Relaxed point defects in Pr2S2Se (I-42d)

Each is one defect in a periodic cell, named by the atoms that it adds and removes. Nearby atoms may have rearranged, and its site needn't be the most stable one. Unless it was free, the lattice is the bulk crystal's, which may come from another functional.

One S vacancy (Pr32S31Se16, charge +2), loosely relaxed in r2SCAN:
79
Lattice="-8.7417 -8.7417 0 8.7417 -8.7417 0 4.3709 -4.3709 13.2678" pbc="T T T"
Se 0.689 -11.462 0.182
Se -0.675 -14.672 0.404
Se -0.684 -5.951 0.375
Se 0.691 -2.828 0.408
Pr -2.142 -11.942 1.034
Pr 2.167 -14.27 1.061
Pr 2.171 -5.549 1.064
Pr -2.123 -3.235 1.103
S -4.958 -11.555 1.766
S 3.768 -11.558 1.836
S -3.749 -5.916 1.768
S 4.992 -5.928 1.772
Pr -4.354 -8.745 2.282
Pr 4.394 -8.729 2.329
S 1.623 -16.846 2.836
S -1.588 -9.362 2.81
S 7.16 -9.365 2.85
S 1.616 -8.11 2.831
Pr -1.009 -15.288 3.326
Pr 1.012 -10.911 3.279
Pr -1.005 -6.558 3.32
Pr 1.044 -2.184 3.326
S 1.607 -13.718 3.781
S -1.588 -12.47 3.766
S 7.164 -12.488 3.818
S 1.624 -4.996 3.795
Pr -4.353 -13.105 4.325
Pr 4.375 -13.072 4.332
S -3.742 -7.172 4.846
S -4.971 -10.286 4.863
S 3.774 -10.271 4.887
S 4.993 -7.174 4.871
Pr 2.155 -16.326 5.546
Pr -2.138 -9.9 5.546
Pr 6.604 -9.883 5.572
Pr 2.167 -7.591 5.57
Se 0.695 -10.306 6.211
Se -0.667 -15.906 6.252
Se 9.464 -10.273 6.266
Se -0.68 -7.154 6.275
Se 2.796 -13.778 7.016
Se -2.795 -12.433 7.027
Se 5.937 -12.425 7.037
Se 2.795 -5.042 7.066
Pr 5.459 -15.27 7.572
Pr -5.48 -10.946 7.69
Pr 3.246 -10.95 7.703
Pr 5.508 -6.532 7.685
S -2.852 -9.36 8.404
S 5.949 -9.344 8.423
S 2.787 -8.132 8.436
S 2.914 -16.741 8.503
Pr 0.042 -17.49 8.915
Pr -0.06 -8.738 8.921
S -0.672 -14.715 9.47
S 0.622 -11.486 9.456
S 9.428 -11.531 9.458
S 7.459 -14.77 9.628
Pr 1.995 -14.111 9.878
Pr -2.167 -12.105 9.943
Pr 6.654 -11.947 9.912
Pr 2.252 -5.426 9.966
S 3.817 -11.687 10.409
S 4.973 -5.998 10.44
S 3.761 -20.282 10.451
Pr 4.383 -17.631 11
Pr 4.358 -8.788 10.986
S 1.571 -16.882 11.476
S -1.529 -9.377 11.498
S 7.196 -9.365 11.477
S 1.534 -8.08 11.469
Pr -1.157 -15.296 12.239
Pr 9.877 -10.966 12.225
Pr 1.117 -10.945 12.214
Pr 7.776 -15.307 12.336
Se 1.573 -13.79 12.809
Se 7.188 -12.463 12.832
Se 10.379 -13.789 12.889
Se -1.566 -12.443 12.872

One S vacancy (Pr32S31Se16, charge -2), loosely relaxed in r2SCAN:
79
Lattice="-8.7417 -8.7417 0 8.7417 -8.7417 0 4.3709 -4.3709 13.2678" pbc="T T T"
Se 0.714 -11.423 0.262
Se -0.654 -14.633 0.389
Se -0.646 -6.004 0.429
Se 0.671 -2.845 0.425
Pr 2.173 -14.253 1.016
Pr -2.131 -11.978 0.985
Pr 2.191 -5.547 1.06
Pr -2.164 -3.293 1.072
S -3.753 -5.908 1.716
S -4.956 -11.548 1.757
S 3.781 -11.536 1.838
S 5.017 -5.933 1.777
Pr -4.363 -8.739 2.24
Pr 4.405 -8.72 2.344
S 1.618 -16.853 2.812
S -1.596 -9.321 2.84
S 7.155 -9.348 2.909
S 1.628 -8.087 2.878
Pr -0.98 -15.274 3.302
Pr 0.982 -10.89 3.26
Pr 1.017 -2.175 3.321
Pr -1.004 -6.535 3.357
S 1.586 -13.698 3.723
S -1.603 -12.459 3.746
S 7.127 -12.497 3.813
S 1.628 -4.966 3.798
Pr -4.348 -13.104 4.346
Pr 4.337 -13.074 4.333
S -3.775 -7.185 4.776
S -4.991 -10.3 4.871
S 3.754 -10.277 4.906
S 4.963 -7.173 4.907
Pr 2.168 -16.415 5.555
Pr -2.162 -9.857 5.574
Pr 6.563 -9.895 5.622
Pr 2.135 -7.584 5.642
Se -0.665 -15.94 6.22
Se 9.403 -10.371 6.241
Se 0.652 -10.252 6.189
Se -0.711 -7.033 6.374
Se 2.656 -13.759 6.946
Se -2.77 -12.439 7.017
Se 5.863 -12.451 7.058
Se 2.834 -5.064 7.084
Pr 5.228 -15.307 7.581
Pr -5.528 -10.959 7.723
Pr 3.161 -10.954 7.735
Pr 5.556 -6.548 7.725
S 2.795 -16.84 8.375
S -2.876 -9.357 8.352
S 5.917 -9.348 8.428
S 2.78 -8.152 8.459
Pr 8.782 -8.789 8.935
Pr -0.128 -8.568 9.024
S -0.662 -14.722 9.448
S 0.588 -11.423 9.428
S 9.336 -11.669 9.474
Pr 2.03 -14.195 9.835
S 6.481 -14.979 9.968
Pr -2.174 -12.076 9.95
Pr 6.553 -11.99 9.969
Pr 2.339 -5.459 10.056
S 3.781 -20.167 10.441
S 3.76 -11.669 10.438
S 5.033 -5.983 10.474
Pr 4.491 -17.338 10.879
Pr 4.348 -8.776 10.974
S 1.579 -16.903 11.432
S -1.518 -9.377 11.509
S 7.2 -9.386 11.52
S 1.565 -8.123 11.525
Pr -1.188 -15.317 12.181
Pr 1.194 -10.965 12.154
Pr 9.923 -10.964 12.177
Pr 7.872 -15.307 12.292
Se 1.56 -13.824 12.812
Se 10.451 -13.761 12.948
Se -1.566 -12.452 12.861
Se 7.237 -12.468 12.884

One S vacancy (Pr32S31Se16, charge +1, atomic moments summing to 0.4 μB), relaxed in r2SCAN:
79
Lattice="-8.7417 -8.7417 0 8.7417 -8.7417 0 4.3709 -4.3709 13.2678" pbc="T T T"
Se 0.692 -11.462 0.227
Se -0.669 -14.657 0.402
Se -0.682 -5.949 0.384
Se 0.69 -2.822 0.397
Pr -2.147 -11.947 1.041
Pr 2.167 -14.264 1.053
Pr 2.165 -5.543 1.064
Pr -2.134 -3.234 1.095
S -4.966 -11.556 1.758
S 3.771 -11.561 1.825
S -3.751 -5.93 1.774
S 4.986 -5.937 1.763
Pr -4.369 -8.744 2.292
Pr 4.386 -8.735 2.329
S 1.613 -16.855 2.835
S -1.601 -9.356 2.83
S 7.149 -9.368 2.849
S 1.613 -8.116 2.835
Pr -1.006 -15.292 3.318
Pr 1.008 -10.916 3.287
Pr -1.008 -6.552 3.325
Pr 1.031 -2.186 3.323
S 1.605 -13.717 3.774
S -1.594 -12.477 3.77
S 7.148 -12.491 3.815
S 1.62 -4.995 3.79
Pr -4.358 -13.107 4.322
Pr 4.373 -13.1 4.345
S -4.978 -10.295 4.861
S 3.764 -10.29 4.887
S -3.745 -7.176 4.881
S 4.987 -7.177 4.87
Pr 2.169 -16.342 5.557
Pr -2.153 -9.879 5.564
Pr 6.588 -9.889 5.575
Pr 2.162 -7.599 5.572
Se -0.674 -15.911 6.24
Se 0.683 -10.311 6.217
Se 9.43 -10.305 6.238
Se -0.683 -7.16 6.266
Se 2.786 -13.787 7.03
Se -2.8 -12.425 7.031
Se 2.797 -5.049 7.045
Se 5.933 -12.438 7.053
Pr 5.455 -15.278 7.671
Pr 3.23 -10.956 7.711
Pr -5.501 -10.946 7.695
Pr 5.508 -6.527 7.697
S 2.833 -16.841 8.417
S -2.829 -9.339 8.414
S 5.938 -9.343 8.414
S 2.793 -8.134 8.425
Pr 0.028 -17.464 8.912
Pr -0.033 -8.733 8.93
S -0.641 -14.71 9.476
S 0.633 -11.495 9.469
S 9.42 -11.504 9.457
S 7.797 -14.723 9.568
Pr 2.112 -14.154 9.918
Pr -2.176 -12.097 9.947
Pr 6.645 -11.951 9.918
Pr 2.172 -5.417 9.934
S 3.757 -20.266 10.437
S 3.813 -11.646 10.42
S 4.959 -5.989 10.427
Pr 4.36 -17.556 10.954
Pr 4.36 -8.77 10.975
S 1.573 -16.875 11.483
S -1.547 -9.356 11.494
S 7.192 -9.358 11.488
S 1.551 -8.109 11.491
Pr -1.146 -15.281 12.214
Pr 1.132 -10.958 12.206
Pr 9.895 -10.955 12.213
Pr 7.752 -15.305 12.304
Se 1.574 -13.791 12.843
Se 7.182 -12.46 12.83
Se 10.367 -13.785 12.883
Se -1.564 -12.436 12.868

One S vacancy (Pr32S31Se16, charge -1, atomic moments summing to 0.4 μB), loosely relaxed in r2SCAN:
79
Lattice="-8.7417 -8.7417 0 8.7417 -8.7417 0 4.3709 -4.3709 13.2678" pbc="T T T"
Se 0.725 -11.43 0.263
Se -0.662 -14.63 0.384
Se -0.658 -5.991 0.424
Se 0.687 -2.842 0.418
Pr 2.165 -14.261 1.024
Pr -2.117 -11.964 0.999
Pr 2.183 -5.546 1.073
Pr -2.147 -3.275 1.088
S -3.753 -5.91 1.724
S -4.947 -11.551 1.755
S 3.786 -11.541 1.843
S 5.014 -5.933 1.775
Pr -4.365 -8.739 2.251
Pr 4.402 -8.719 2.347
S 1.612 -16.864 2.812
S -1.597 -9.336 2.834
S 7.152 -9.361 2.896
S 1.623 -8.098 2.871
Pr -0.998 -15.283 3.294
Pr 0.993 -10.901 3.275
Pr 1.017 -2.187 3.325
Pr -1.004 -6.547 3.354
S 1.584 -13.716 3.735
S -1.604 -12.465 3.756
S 7.128 -12.506 3.822
S 1.624 -4.981 3.807
Pr -4.353 -13.108 4.337
Pr 4.339 -13.083 4.332
S -3.773 -7.191 4.776
S -4.991 -10.298 4.865
S 3.746 -10.279 4.9
S 4.963 -7.174 4.899
Pr 2.16 -16.392 5.547
Pr -2.158 -9.859 5.572
Pr 6.567 -9.902 5.608
Pr 2.132 -7.577 5.626
Se -0.673 -15.934 6.22
Se 9.408 -10.353 6.24
Se 0.657 -10.253 6.201
Se -0.715 -7.044 6.376
Se 2.661 -13.761 6.959
Se -2.781 -12.437 7.017
Se 5.863 -12.449 7.055
Se 2.825 -5.061 7.088
Pr 5.234 -15.305 7.578
Pr -5.517 -10.961 7.71
Pr 3.168 -10.954 7.722
Pr 5.542 -6.546 7.712
S 2.793 -16.845 8.388
S -2.866 -9.361 8.362
S 5.921 -9.352 8.432
S 2.791 -8.151 8.453
Pr 0.034 -17.507 8.921
Pr -0.105 -8.582 9.017
S 0.595 -11.428 9.434
S -0.666 -14.716 9.451
S 9.338 -11.647 9.472
Pr 2.039 -14.194 9.846
Pr -2.176 -12.062 9.949
S 6.527 -14.95 9.953
Pr 6.547 -11.994 9.962
Pr 2.314 -5.459 10.035
S 3.778 -20.172 10.437
S 3.753 -11.638 10.435
S 5.023 -5.986 10.466
Pr 4.487 -17.337 10.887
Pr 4.35 -8.772 10.991
S 1.576 -16.905 11.441
S -1.513 -9.372 11.509
S 7.19 -9.382 11.51
S 1.575 -8.127 11.528
Pr -1.165 -15.308 12.191
Pr 1.169 -10.973 12.17
Pr 9.916 -10.962 12.184
Pr 7.859 -15.307 12.303
Se 1.565 -13.821 12.811
Se 10.442 -13.769 12.934
Se -1.568 -12.451 12.859
Se 7.235 -12.461 12.878

One Se vacancy (Pr32S32Se15, charge +2), loosely relaxed in r2SCAN:
79
Lattice="-8.7417 -8.7417 0 8.7417 -8.7417 0 4.3709 -4.3709 13.2678" pbc="T T T"
Se -0.685 -14.666 0.397
Se 0.665 -11.529 0.368
Se -0.697 -5.951 0.441
Se 0.667 -2.805 0.4
Pr 2.159 -14.272 1.064
Pr -2.203 -11.968 1.052
Pr 2.152 -5.5 1.069
Pr -2.171 -3.228 1.089
S -5.001 -11.551 1.77
S 3.738 -11.525 1.799
S -3.765 -5.919 1.76
S 4.99 -5.901 1.773
Pr -4.393 -8.722 2.251
Pr 4.365 -8.718 2.276
S 1.594 -16.838 2.833
S -1.627 -9.387 2.818
S 7.113 -9.384 2.852
S 1.602 -8.1 2.852
Pr 0.99 -10.916 3.124
Pr -1.023 -15.301 3.306
Pr -1.008 -6.586 3.327
Pr 1.012 -2.175 3.31
S 1.577 -13.696 3.79
S 7.124 -12.505 3.823
S -1.571 -12.447 3.815
S 1.604 -4.993 3.824
Pr 4.375 -4.375 4.314
Pr 4.337 -13.093 4.369
S -5.02 -10.289 4.848
S 5.044 -7.181 4.837
S -3.71 -7.177 4.874
S 3.475 -10.288 4.984
Pr -2.318 -9.998 5.501
Pr 2.29 -7.452 5.536
Pr 2.164 -16.313 5.564
Pr 6.572 -9.898 5.573
Se -0.672 -15.923 6.231
Se 9.406 -10.303 6.23
Se -0.516 -7.769 6.199
Se 2.802 -13.759 7.042
Se -2.781 -12.455 7.007
Se 5.985 -12.463 7.046
Se 2.839 -5.028 7.045
Pr 5.547 -15.315 7.698
Pr -5.532 -10.933 7.722
Pr 5.548 -6.549 7.709
Pr 3.363 -10.973 7.808
S 2.752 -8.197 8.339
S 2.827 -16.848 8.397
S -2.802 -9.389 8.408
S 5.912 -9.38 8.412
Pr 0 -17.479 8.916
Pr -0.012 -8.694 9.075
S 0.653 -11.44 9.32
S -0.622 -14.703 9.462
S 8.13 -14.693 9.453
S 9.39 -11.497 9.469
Pr -2.167 -12.079 9.924
Pr 2.2 -14.169 9.95
Pr 6.59 -12.091 9.977
Pr 2.207 -5.355 9.972
S 3.766 -20.263 10.426
S 5.011 -14.74 10.406
S 4.988 -5.994 10.413
S 3.78 -11.529 10.503
Pr 4.373 -17.497 10.971
Pr 4.368 -8.738 11.013
S 1.559 -16.861 11.475
S 7.184 -9.359 11.491
S -1.552 -9.342 11.518
S 1.566 -8.118 11.514
Pr -1.16 -15.277 12.187
Pr 7.606 -15.252 12.213
Pr 1.145 -10.964 12.174
Pr 9.885 -10.94 12.203
Se -1.57 -12.425 12.839
Se 1.558 -13.795 12.856
Se 10.312 -13.784 12.879
Se 7.175 -12.42 12.893

One Se vacancy (Pr32S32Se15, charge +1, atomic moments summing to 0.4 μB), relaxed in r2SCAN:
79
Lattice="-8.7417 -8.7417 0 8.7417 -8.7417 0 4.3709 -4.3709 13.2678" pbc="T T T"
Se -0.687 -14.679 0.392
Se 0.668 -11.541 0.381
Se -0.701 -5.944 0.423
Se 0.666 -2.809 0.396
Pr 2.151 -14.266 1.078
Pr -2.173 -11.967 1.058
Pr 2.147 -5.513 1.08
Pr -2.173 -3.23 1.094
S -3.773 -5.92 1.749
S -4.998 -11.55 1.765
S 3.742 -11.525 1.795
S 4.979 -5.916 1.77
Pr -4.37 -8.733 2.277
Pr 4.356 -8.729 2.296
S 1.607 -16.854 2.835
S -1.621 -9.365 2.805
S 7.117 -9.374 2.85
S 1.597 -8.099 2.855
Pr 0.998 -10.928 3.228
Pr -1.023 -15.301 3.31
Pr -1.023 -6.58 3.33
Pr 1.013 -2.182 3.314
S 1.585 -13.723 3.806
S -1.594 -12.474 3.796
S 7.125 -12.499 3.82
S 1.605 -4.989 3.823
Pr -4.354 -13.093 4.322
Pr 4.343 -13.088 4.347
S 5.026 -7.186 4.846
S -4.966 -10.284 4.862
S -3.726 -7.156 4.867
S 3.552 -10.286 4.961
Pr -2.165 -10 5.508
Pr 2.246 -7.501 5.542
Pr 2.172 -16.327 5.56
Pr 6.559 -9.901 5.565
Se -0.675 -15.931 6.233
Se 9.414 -10.305 6.227
Se -0.586 -7.547 6.238
Se 2.794 -13.767 7.027
Se -2.764 -12.47 7.024
Se 5.963 -12.46 7.038
Se 2.835 -5.038 7.046
Pr 5.543 -15.313 7.689
Pr -5.495 -10.93 7.691
Pr 5.537 -6.548 7.704
Pr 3.305 -10.966 7.773
S 2.745 -8.196 8.345
S 2.831 -16.858 8.393
S -2.781 -9.39 8.402
S 5.917 -9.374 8.404
Pr 0.008 -17.482 8.919
Pr -0.015 -8.683 9.061
S 0.643 -11.443 9.334
S -0.624 -14.708 9.465
S 8.121 -14.685 9.471
S 9.383 -11.499 9.467
Pr 2.196 -14.169 9.939
Pr -2.173 -12.083 9.927
Pr 6.569 -12.088 9.961
Pr 2.197 -5.366 9.966
S 3.761 -20.263 10.413
S 5.005 -14.739 10.406
S 4.981 -6.002 10.412
S 3.758 -11.531 10.477
Pr 4.371 -17.495 10.97
Pr 4.366 -8.749 10.995
S 1.56 -16.871 11.48
S 7.178 -9.361 11.497
S -1.555 -9.348 11.521
S 1.567 -8.122 11.518
Pr -1.147 -15.282 12.188
Pr 7.597 -15.262 12.217
Pr 1.139 -10.96 12.174
Pr 9.873 -10.942 12.206
Se 1.561 -13.791 12.845
Se -1.565 -12.428 12.847
Se 10.304 -13.787 12.88
Se 7.165 -12.429 12.882

One Pr vacancy (Pr31S32Se16, charge -3), relaxed in r2SCAN:
79
Lattice="-8.7417 -8.7417 0 8.7417 -8.7417 0 4.3709 -4.3709 13.2678" pbc="T T T"
Se -0.676 -14.682 0.38
Se 0.691 -11.533 0.425
Se -0.687 -5.953 0.426
Se 0.68 -2.803 0.379
Pr -2.16 -11.943 1.048
Pr 2.165 -5.538 1.05
Pr 2.153 -14.28 1.051
Pr -2.15 -3.204 1.052
S -4.988 -11.548 1.761
S 3.776 -11.546 1.765
S -3.771 -5.935 1.762
S 4.991 -5.932 1.76
Pr -4.386 -8.747 2.288
Pr 4.39 -8.736 2.29
S -1.613 -9.366 2.841
S 1.615 -8.12 2.846
S 1.624 -16.848 2.865
S 7.122 -9.381 2.863
Pr -1.048 -15.298 3.3
Pr 1.034 -10.928 3.329
Pr -1.032 -6.56 3.328
Pr 1.05 -2.187 3.297
S 1.621 -13.713 3.767
S -1.607 -12.487 3.795
S 7.123 -12.512 3.769
S 1.611 -4.994 3.796
Pr 4.373 -13.111 4.346
Pr -4.368 -13.11 4.357
S -4.972 -10.303 4.872
S 3.776 -10.296 4.862
S -3.771 -7.187 4.858
S 4.98 -7.179 4.867
Pr -2.168 -9.891 5.588
Pr 2.178 -7.588 5.59
Pr 2.119 -16.377 5.662
Pr 6.634 -9.848 5.662
Se -0.676 -15.868 6.129
Se 9.425 -10.363 6.123
Se 0.686 -10.313 6.221
Se -0.683 -7.17 6.222
Se 2.789 -13.764 7.02
Se 5.955 -12.463 7.022
Se -2.847 -12.414 7.031
Se 2.853 -5.071 7.032
Pr 5.478 -15.304 7.733
Pr -5.65 -10.917 7.747
Pr 3.264 -10.925 7.735
Pr 5.655 -6.572 7.745
S 2.95 -16.829 8.409
S -2.754 -9.369 8.416
S 5.793 -9.399 8.407
S 2.755 -8.116 8.418
Pr 0.002 -8.743 8.937
S -0.673 -14.583 9.441
S 9.419 -11.644 9.445
S 8.105 -14.755 9.473
S 0.645 -11.473 9.468
Pr 2.12 -14.258 9.886
Pr -2.157 -12.095 9.932
Pr 6.63 -11.969 9.887
Pr 2.168 -5.388 9.933
S 3.77 -20.232 10.425
S 5.007 -14.695 10.449
S 3.739 -11.533 10.45
S 4.977 -5.999 10.425
Pr 4.36 -17.457 10.967
Pr 4.383 -8.77 10.97
S 7.137 -9.397 11.55
S -1.559 -9.349 11.516
S 1.56 -8.135 11.517
S 1.605 -16.831 11.551
Pr -1.117 -15.345 12.071
Pr 9.86 -10.888 12.075
Pr 7.592 -15.261 12.193
Pr 1.153 -10.968 12.189
Se 1.572 -13.79 12.846
Se 7.175 -12.436 12.849
Se 10.311 -13.762 12.86
Se -1.563 -12.463 12.859

One interstitial S atom (Pr32S33Se16, charge -2), loosely relaxed in r2SCAN:
81
Lattice="-8.7417 -8.7417 0 8.7417 -8.7417 0 4.3709 -4.3709 13.2678" pbc="T T T"
S 4.382 -13.125 0.059
Se -0.679 -14.707 0.382
Se 0.694 -11.606 0.413
Se -0.655 -5.889 0.412
Se 0.707 -2.788 0.386
Pr 2.205 -14.397 1.047
Pr -2.181 -3.102 1.047
Pr -2.136 -11.994 1.059
Pr 2.173 -5.497 1.059
S -4.986 -11.618 1.751
S 5.022 -5.875 1.752
S 3.664 -11.254 2.1
S -3.622 -6.244 2.092
Pr -4.355 -8.84 2.358
Pr 4.386 -8.656 2.354
S -1.562 -9.4 2.835
S 1.595 -8.102 2.84
S 1.62 -16.912 2.852
S 7.154 -9.331 2.85
Pr -0.979 -15.288 3.312
Pr 1.067 -10.917 3.312
Pr -1.041 -6.586 3.313
Pr 1.011 -2.212 3.318
S 1.639 -13.78 3.787
S -1.591 -12.512 3.792
S 7.137 -12.458 3.788
S 1.621 -4.986 3.79
Pr -4.357 -13.117 4.318
Pr 4.39 -13.115 4.382
S -4.982 -10.348 4.856
S 5.016 -7.147 4.853
S 3.82 -10.234 5.025
S -3.776 -7.264 5.017
Pr 2.171 -16.345 5.572
Pr -2.142 -9.903 5.552
Pr 6.611 -9.89 5.577
Pr 2.181 -7.596 5.553
Se -0.671 -15.917 6.234
Se 0.688 -10.332 6.23
Se 9.448 -10.32 6.236
Se -0.655 -7.174 6.231
Se 2.809 -13.801 7.036
Se -2.777 -12.457 7.019
Se 5.968 -12.441 7.04
Se 2.809 -5.043 7.017
Pr 5.523 -15.279 7.72
Pr -5.482 -10.957 7.687
Pr 3.246 -10.966 7.719
Pr 5.514 -6.541 7.686
S -2.878 -9.356 8.258
S 2.901 -8.151 8.263
S 2.785 -16.876 8.405
S 5.985 -9.363 8.407
Pr 0.013 -17.488 8.932
Pr 0.014 -8.75 8.874
S -0.583 -14.724 9.471
S 8.097 -14.734 9.478
S 0.681 -11.497 9.485
S 9.366 -11.509 9.467
Pr -2.175 -12.071 9.934
Pr 2.211 -5.418 9.932
Pr 2.196 -14.11 9.962
Pr 6.586 -12.117 9.957
S 3.742 -20.276 10.401
S 4.967 -14.727 10.44
S 3.811 -11.505 10.439
S 5.031 -5.959 10.397
Pr 4.316 -17.498 10.92
Pr 4.451 -8.732 10.922
S -1.799 -9.476 11.178
S 1.821 -8.003 11.183
S 1.527 -16.859 11.508
S 7.241 -9.378 11.503
Pr -1.1 -15.292 12.198
Pr 7.54 -15.334 12.224
Pr 9.869 -10.95 12.198
Pr 1.243 -10.909 12.233
Se 10.296 -13.769 12.848
Se -1.52 -12.466 12.844
Se 1.589 -13.808 12.878
Se 7.182 -12.43 12.875

One interstitial S atom (Pr32S33Se16, charge -1, atomic moments summing to 0.7 μB), loosely relaxed in r2SCAN:
81
Lattice="-8.7417 -8.7417 0 8.7417 -8.7417 0 4.3709 -4.3709 13.2678" pbc="T T T"
S 4.406 -12.862 0.038
Se -0.652 -14.701 0.387
Se 0.725 -11.596 0.42
Se -0.68 -5.86 0.41
Se 0.742 -2.766 0.389
Pr 2.228 -14.326 1.044
Pr -2.126 -11.979 1.056
Pr 2.176 -5.484 1.062
Pr -2.071 -3.078 1.123
S 5.02 -5.912 1.75
S -4.965 -11.617 1.755
S -3.672 -6.168 2.054
S 3.726 -11.422 2.152
Pr -4.357 -8.821 2.346
Pr 4.376 -8.688 2.332
S -1.57 -9.399 2.838
S 7.15 -9.345 2.843
S 1.603 -8.139 2.832
S 1.624 -16.911 2.85
Pr -0.971 -15.299 3.309
Pr 1.049 -10.957 3.347
Pr -1.035 -6.586 3.309
Pr 1.055 -2.214 3.351
S 1.629 -13.799 3.795
S -1.582 -12.514 3.788
S 7.163 -12.471 3.834
S 1.63 -5.01 3.791
Pr -4.345 -13.135 4.321
Pr 4.394 -13.154 4.421
S 5.014 -7.173 4.844
S -4.991 -10.357 4.851
S 3.793 -10.252 4.981
S -3.768 -7.278 4.996
Pr 2.182 -7.606 5.546
Pr 2.163 -16.354 5.576
Pr -2.161 -9.909 5.552
Pr 6.606 -9.897 5.571
Se -0.676 -15.927 6.237
Se 0.673 -10.343 6.238
Se 9.441 -10.321 6.247
Se -0.662 -7.191 6.216
Se 2.805 -13.811 7.043
Se -2.784 -12.466 7.017
Se 5.95 -12.441 7.043
Se 2.809 -5.051 7.015
Pr 5.521 -15.292 7.72
Pr -5.488 -10.962 7.69
Pr 3.233 -10.966 7.719
Pr 5.511 -6.553 7.681
S -2.876 -9.376 8.288
S 2.893 -8.148 8.278
S 2.798 -16.881 8.411
S 5.984 -9.371 8.411
Pr 0.022 -17.482 8.935
Pr -0.001 -8.769 8.854
S 8.085 -14.716 9.422
S -0.593 -14.724 9.473
S 0.677 -11.513 9.488
S 9.374 -11.509 9.469
Pr -2.17 -12.09 9.929
Pr 6.577 -12.061 9.923
Pr 2.192 -5.43 9.918
Pr 2.188 -14.11 9.971
S 3.745 -20.285 10.408
S 4.965 -14.721 10.436
S 3.79 -11.498 10.447
S 5.011 -5.973 10.397
Pr 4.339 -17.514 10.931
Pr 4.452 -8.74 10.931
S 1.75 -8.11 11.149
S -1.724 -9.478 11.211
S 1.551 -16.859 11.512
S 7.244 -9.358 11.503
Pr 7.462 -15.195 12.123
Pr -1.088 -15.271 12.199
Pr 9.896 -10.957 12.193
Pr 1.185 -10.877 12.238
Se 10.248 -13.813 12.84
Se 1.593 -13.779 12.879
Se -1.524 -12.437 12.863
Se 7.164 -12.389 12.873

One interstitial Se atom (Pr32S32Se17, charge -2), loosely relaxed in r2SCAN:
81
Lattice="-8.7417 -8.7417 0 8.7417 -8.7417 0 4.3709 -4.3709 13.2678" pbc="T T T"
Se 4.385 -13.12 0.13
Se -0.715 -14.735 0.377
Se 0.678 -11.641 0.421
Se -0.64 -5.855 0.422
Se 0.747 -2.761 0.38
Pr 2.136 -14.499 1.033
Pr -2.105 -2.998 1.03
Pr -2.139 -12.016 1.07
Pr 2.174 -5.477 1.074
S -4.987 -11.634 1.756
S 5.023 -5.857 1.756
S 3.643 -11.168 2.094
S -3.604 -6.324 2.087
Pr -4.351 -8.878 2.372
Pr 4.382 -8.614 2.367
S 1.617 -16.927 2.849
S -1.553 -9.413 2.845
S 7.156 -9.314 2.846
S 1.587 -8.087 2.851
Pr -0.992 -15.281 3.332
Pr 1.072 -10.908 3.304
Pr -1.046 -6.596 3.304
Pr 1.026 -2.219 3.338
S 1.641 -13.789 3.765
S -1.595 -12.515 3.807
S 7.13 -12.448 3.765
S 1.622 -4.983 3.809
Pr -4.357 -13.119 4.331
Pr 4.387 -13.115 4.335
S -4.981 -10.353 4.867
S 5.017 -7.144 4.864
S 3.817 -10.235 5.023
S -3.77 -7.263 5.015
Pr 2.18 -16.343 5.565
Pr -2.135 -9.904 5.563
Pr 6.604 -9.894 5.568
Pr 2.178 -7.594 5.564
Se -0.666 -15.919 6.232
Se 0.689 -10.33 6.234
Se 9.444 -10.32 6.235
Se -0.653 -7.173 6.234
Se 2.814 -13.798 7.019
Se -2.778 -12.456 7.025
Se 5.966 -12.447 7.021
Se 2.81 -5.042 7.029
Pr 5.529 -15.282 7.714
Pr -5.482 -10.954 7.691
Pr 3.245 -10.965 7.714
Pr 5.516 -6.541 7.689
S -2.874 -9.353 8.265
S 2.9 -8.155 8.27
S 2.787 -16.869 8.397
S 5.986 -9.369 8.397
Pr 0.015 -17.489 8.916
Pr 0.015 -8.749 8.896
S -0.583 -14.728 9.457
S 8.091 -14.732 9.485
S 0.685 -11.498 9.493
S 9.365 -11.508 9.453
Pr 2.194 -14.119 9.941
Pr -2.176 -12.074 9.94
Pr 6.586 -12.109 9.935
Pr 2.209 -5.419 9.941
S 3.74 -20.28 10.397
S 4.961 -14.728 10.438
S 3.817 -11.509 10.438
S 5.031 -5.961 10.394
Pr 4.317 -17.506 10.914
Pr 4.453 -8.732 10.913
S -1.812 -9.491 11.191
S 1.842 -7.991 11.196
S 1.53 -16.858 11.495
S 7.242 -9.376 11.492
Pr -1.067 -15.311 12.183
Pr 7.479 -15.271 12.236
Pr 1.302 -10.965 12.245
Pr 9.837 -10.93 12.184
Se 10.267 -13.731 12.832
Se -1.492 -12.504 12.827
Se 1.618 -13.84 12.879
Se 7.153 -12.396 12.876
